Relaxed structures: R-3c LaAlO3(11-20) on I-42d CuGaSe2(110)

2 cells of LaAlO3(11-20) on 2 of CuGaSe2(110), with [2-201] along [1-10]; the film is strained by +4.7% and +3.4% in the plane and −1.8% along its normal. The learned potential PET-MAD placed the film on the substrate, for up to three pairs of terminations. DFT then relaxed up to 6 Å on each side of the interface, with the rest of the substrate held and the rest of the film rigid, and the same atoms of each slab alone.

The interface (28 Al, 24 Cu, 24 Ga, 28 La, 84 O and 48 Se atoms), relaxed in r2SCAN+rVV10:
236
Lattice="4.6083 6.4309 0 -8.9742 6.4309 0 0 0 56" pbc="T T F"
Se -3.401 2.473 7.102
Se -5.584 8.904 7.102
Se -7.938 5.701 7.443
Se -1.146 5.7 7.443
Cu -1.494 3.41 8.047
Ga -5.898 6.819 8.022
Ga 0.893 6.819 8.022
Cu -3.676 9.841 8.047
Cu -6.474 9.459 9.243
Cu 0.317 9.459 9.243
Ga -2.25 6.434 9.441
Ga 4.541 6.435 9.441
Se 0.098 2.423 9.456
Se -4.485 5.522 9.452
Se 2.306 5.522 9.452
Se -2.085 8.853 9.456
Ga -1.067 3.226 11.411
Se -7.863 5.647 11.431
Se -1.071 5.647 11.431
Cu -5.586 6.423 11.397
Cu 1.205 6.423 11.397
Se -5.537 8.832 11.387
Se 1.254 8.832 11.387
Ga -3.25 9.657 11.411
Cu 0 0 13.39
Se 0.021 2.399 13.405
Ga -4.487 3.215 13.39
Ga 2.304 3.215 13.39
Se -4.448 5.639 13.375
Se 2.343 5.639 13.375
Cu -2.183 6.431 13.39
Se -2.161 8.83 13.405
Se -3.356 2.424 15.383
Cu -1.091 3.215 15.368
Se -1.07 5.615 15.353
Ga -5.579 6.431 15.368
Ga 1.213 6.431 15.368
Se -5.539 8.855 15.383
Cu -3.274 9.646 15.368
Se -3.253 12.045 15.353
Ga 0 0 17.346
Se 0.039 2.424 17.331
Cu -4.487 3.215 17.346
Cu 2.304 3.215 17.346
Ga -2.183 6.431 17.346
Se -2.144 8.855 17.331
Se -4.466 5.615 17.361
Se 2.326 5.615 17.361
Ga -1.091 3.215 19.324
Se -7.843 5.639 19.339
Se -1.052 5.639 19.339
Cu -5.579 6.431 19.324
Cu 1.213 6.431 19.324
Se -5.557 8.83 19.308
Se 1.234 8.83 19.308
Ga -3.274 9.646 19.324
Cu 0 0 21.302
Se 0.021 2.399 21.317
Ga -4.487 3.215 21.302
Ga 2.304 3.215 21.302
Se -4.448 5.639 21.286
Se 2.343 5.639 21.286
Cu -2.183 6.431 21.302
Se -2.161 8.83 21.317
Se -3.356 2.424 23.295
Cu -1.091 3.215 23.28
Se -1.07 5.615 23.264
Ga -5.579 6.431 23.28
Ga 1.213 6.431 23.28
Se -5.539 8.855 23.295
Cu -3.274 9.646 23.28
Se -3.253 12.045 23.264
Se 0.125 2.377 25.178
Cu -4.593 3.306 25.166
Se 2.394 5.496 25.196
Ga -2.184 6.441 25.245
Se -2.203 8.863 25.249
Se -4.488 5.68 25.311
Ga -4.338 12.822 25.286
Cu -6.555 9.508 25.445
Se 1.238 8.793 26.997
Ga -1.12 3.149 27.076
Cu 1.295 6.432 27.051
Se -0.943 5.567 27.161
Se -7.801 5.631 27.295
Ga -3.297 9.652 27.282
Cu -5.534 6.443 27.364
Se -5.594 8.865 27.591
Cu -2.541 6.404 28.641
Se -0.074 2.324 29.08
Se 2.396 6.027 29.135
Se -2.024 8.671 29.096
Ga 0.3 9.402 29.1
Se -4.492 5.33 29.228
Ga 1.864 3.743 29.259
Cu -4.222 12.485 29.491
O 1.026 8.741 30.7
O -3.044 11.817 30.93
O 1.546 3.884 31.159
O -3.543 7.346 31.362
La -5.55 6.306 31.917
La 1.261 6.428 31.989
La -2.991 9.478 31.979
La -0.558 3.007 32.127
Al -3.892 3.253 32.141
O -2.76 4.629 32.084
Al -2.304 6.366 32.173
O -7.435 7.858 32.182
Al -4.062 12.457 32.239
O -0.91 7.487 32.256
Al -6.399 9.492 32.384
O -5.105 10.865 32.392
O -5.321 3.956 33.005
O -0.909 0.675 33.104
O -0.464 5.093 33.264
O -5.165 8.441 33.341
O -3.077 2.253 33.4
O -7.567 5.523 33.591
O 1.602 3.547 33.755
O -2.92 6.681 33.8
O 1.57 6.201 34.615
O -2.868 9.372 34.564
La -0.776 7.765 34.727
Al 2.647 7.772 34.717
La -2.923 4.534 34.797
Al 0.486 4.592 34.762
La -7.467 7.742 34.773
Al -4.085 7.742 34.759
La -5.182 10.972 34.841
Al -1.832 11.02 34.76
O -0.793 2.89 34.874
O -5.307 6.168 34.946
O -0.719 5.465 36.016
O 3.787 6.856 36.021
O 1.494 8.474 36.049
O -5.172 8.706 36.049
O -0.692 10.088 35.992
O -3 11.627 36.112
O 1.554 3.948 36.172
O -2.933 7.161 36.172
O -2.997 4.558 37.232
O -7.484 7.774 37.232
La -0.753 2.953 37.42
La -5.241 6.168 37.42
Al -1.845 6.166 37.396
La 1.55 6.168 37.373
Al -6.332 9.382 37.396
La -2.937 9.383 37.373
Al 0.459 9.382 37.395
Al -4.028 12.597 37.395
O -0.694 7.774 37.557
O -5.181 10.989 37.557
O -2.873 2.199 38.616
O 1.368 3.701 38.618
O -7.361 5.414 38.616
O -3.119 6.916 38.618
O -0.629 0.591 38.802
O -5.116 3.807 38.802
O -0.877 5.307 38.8
O -5.364 8.523 38.8
O 1.551 6.166 39.858
O -2.936 9.381 39.858
La -2.998 4.56 39.999
Al 0.399 4.558 40.021
La -7.485 7.776 39.999
Al -4.088 7.774 40.021
La -0.693 7.776 40.046
Al 2.703 7.774 40.022
La -5.18 10.991 40.046
Al -1.784 10.989 40.022
O -0.754 2.951 40.183
O -5.241 6.166 40.183
O 1.674 3.806 41.242
O -2.813 7.022 41.242
O 1.429 8.524 41.244
O -3.058 11.739 41.244
O -0.568 5.415 41.428
O 3.671 6.915 41.425
O -5.055 8.63 41.428
O -0.816 10.131 41.425
O -2.997 4.558 42.484
O -7.484 7.774 42.484
Al -1.845 6.166 42.648
La 1.55 6.168 42.625
Al -6.332 9.382 42.648
La -2.937 9.383 42.625
Al 0.459 9.382 42.647
Al -4.028 12.597 42.647
La -0.753 2.953 42.672
La -5.241 6.168 42.672
O -0.694 7.774 42.809
O -5.181 10.989 42.809
O -0.755 0.713 43.882
O -5.242 3.929 43.882
O -0.752 5.189 43.882
O -5.239 8.404 43.882
O -3.016 2.259 44.029
O 1.509 3.638 44.032
O -7.503 5.475 44.029
O -2.978 6.854 44.032
O 1.552 6.159 45.168
O -2.935 9.375 45.168
La -2.998 4.563 45.27
Al 0.368 4.563 45.277
La -7.485 7.779 45.27
Al -4.119 7.778 45.277
La -0.688 7.779 45.286
Al 2.732 7.77 45.281
La -5.175 10.995 45.286
Al -1.755 10.985 45.281
O -0.749 2.95 45.432
O -5.236 6.165 45.432
O -0.796 5.526 46.34
O 3.9 6.802 46.337
O -5.283 8.741 46.34
O -0.588 10.017 46.337
O 1.463 3.866 46.878
O -3.024 7.082 46.878
O 1.642 8.453 46.858
O -2.845 11.668 46.858
O -2.993 4.54 47.808
Al -1.632 6.066 47.82
O -7.481 7.755 47.808
Al -6.12 9.281 47.82
Al 0.258 9.497 47.82
Al -4.229 12.712 47.82
La -0.76 2.962 47.966
La -5.247 6.178 47.966
La 1.558 6.171 47.985
O -0.687 7.777 47.952
La -2.929 9.386 47.985
O -5.174 10.993 47.952
O -1.046 0.757 48.877
O -5.533 3.973 48.877
O -0.468 5.155 48.884
O -4.955 8.37 48.884

The strained slab of R-3c LaAlO3(11-20) alone (28 Al, 28 La and 84 O atoms), relaxed in r2SCAN+rVV10:
140
Lattice="4.6083 6.4309 0 -8.9742 6.4309 0 0 0 32" pbc="T T F"
O -2.746 1.968 7.126
O -3.385 7.276 7.139
O -2.744 11.653 7.12
O 1.315 3.991 7.23
O -2.786 4.624 7.954
La -5.356 6.215 8.031
La -2.929 9.448 8.04
La -0.625 2.96 8.098
Al -3.708 3.058 8.132
La 1.46 6.236 8.08
Al -2.191 6.336 8.105
O -7.425 7.796 8.13
O -0.734 7.39 8.192
Al -6.472 9.519 8.282
O -5.125 10.919 8.292
Al -3.863 12.471 8.262
O -5.243 3.794 8.772
O -0.806 0.63 9.174
O -5.124 8.436 9.272
O -0.608 5.016 9.423
O -3.045 2.373 9.666
O -7.526 5.498 9.691
O -2.917 6.749 9.682
O 1.666 3.542 9.776
O 1.577 6.185 10.608
O -2.838 9.372 10.579
La -0.672 7.733 10.72
Al 0.48 4.517 10.813
La -2.849 4.583 10.799
Al -4.037 7.745 10.754
La -7.458 7.763 10.79
Al 2.694 7.768 10.795
La -5.181 10.968 10.821
O -5.237 6.096 10.902
Al -1.841 11.012 10.871
O -0.675 2.822 10.984
O 3.815 6.789 12.05
O -0.667 10.047 12.011
O -0.661 5.427 12.092
O -2.885 7.1 12.145
O -5.136 8.658 12.052
O 1.617 3.922 12.193
O 1.552 8.393 12.159
O -2.949 11.599 12.191
O -2.965 4.531 13.268
O -7.452 7.746 13.268
Al -1.813 6.139 13.431
La 1.581 6.141 13.408
Al -6.3 9.354 13.431
La -2.906 9.356 13.408
Al 0.491 9.354 13.431
Al -3.996 12.57 13.431
La -0.722 2.925 13.455
La -5.209 6.141 13.455
O -0.662 7.747 13.593
O -5.149 10.962 13.593
O -2.842 2.171 14.651
O 1.4 3.674 14.653
O -7.329 5.387 14.651
O -3.087 6.889 14.653
O -0.597 0.564 14.837
O -5.084 3.78 14.837
O -0.845 5.28 14.835
O -5.332 8.495 14.835
O 1.582 6.138 15.893
O -2.905 9.354 15.893
La -2.966 4.533 16.034
La -7.453 7.748 16.034
Al 0.43 4.531 16.057
Al -4.057 7.747 16.057
La -0.661 7.749 16.081
Al 2.735 7.747 16.057
La -5.148 10.964 16.081
Al -1.752 10.962 16.057
O -0.723 2.924 16.218
O -5.21 6.139 16.218
O 1.706 3.779 17.277
O -2.781 6.994 17.277
O 1.46 8.497 17.279
O -3.027 11.712 17.279
O -0.536 5.387 17.463
O 3.702 6.888 17.461
O -5.024 8.603 17.463
O -0.785 10.103 17.461
O -2.965 4.531 18.519
O -7.452 7.746 18.519
La -0.722 2.925 18.707
La -5.209 6.141 18.707
Al -1.813 6.139 18.683
La 1.581 6.141 18.66
Al -6.3 9.354 18.683
La -2.906 9.356 18.66
Al 0.491 9.354 18.683
Al -3.996 12.57 18.683
O -0.662 7.747 18.844
O -5.149 10.962 18.844
O -0.723 0.686 19.917
O -5.21 3.901 19.917
O -0.72 5.161 19.917
O -5.208 8.377 19.917
O -2.984 2.232 20.064
O 1.54 3.611 20.067
O -7.471 5.447 20.064
O -2.947 6.826 20.067
O 1.584 6.132 21.203
O -2.903 9.347 21.203
La -2.966 4.536 21.305
Al 0.4 4.535 21.312
Al 2.764 7.743 21.316
La -7.453 7.751 21.305
Al -4.087 7.751 21.312
La -0.656 7.752 21.322
La -5.143 10.967 21.322
Al -1.723 10.958 21.316
O -0.718 2.922 21.467
O -5.205 6.138 21.467
O -0.764 5.498 22.375
O 3.931 6.774 22.372
O -5.251 8.714 22.375
O -0.556 9.99 22.372
O 1.494 3.839 22.913
O -2.993 7.054 22.913
O 1.673 8.425 22.893
O -2.814 11.641 22.893
O -2.962 4.512 23.843
O -7.449 7.728 23.843
Al -1.601 6.038 23.855
Al -6.088 9.254 23.855
Al 0.289 9.469 23.855
Al -4.198 12.685 23.855
La -0.728 2.935 24.002
La 1.59 6.143 24.02
La -5.215 6.15 24.002
O -0.655 7.75 23.987
La -2.898 9.359 24.02
O -5.142 10.965 23.987
O -1.014 0.73 24.912
O -5.502 3.945 24.912
O -0.437 5.127 24.919
O -4.924 8.343 24.919
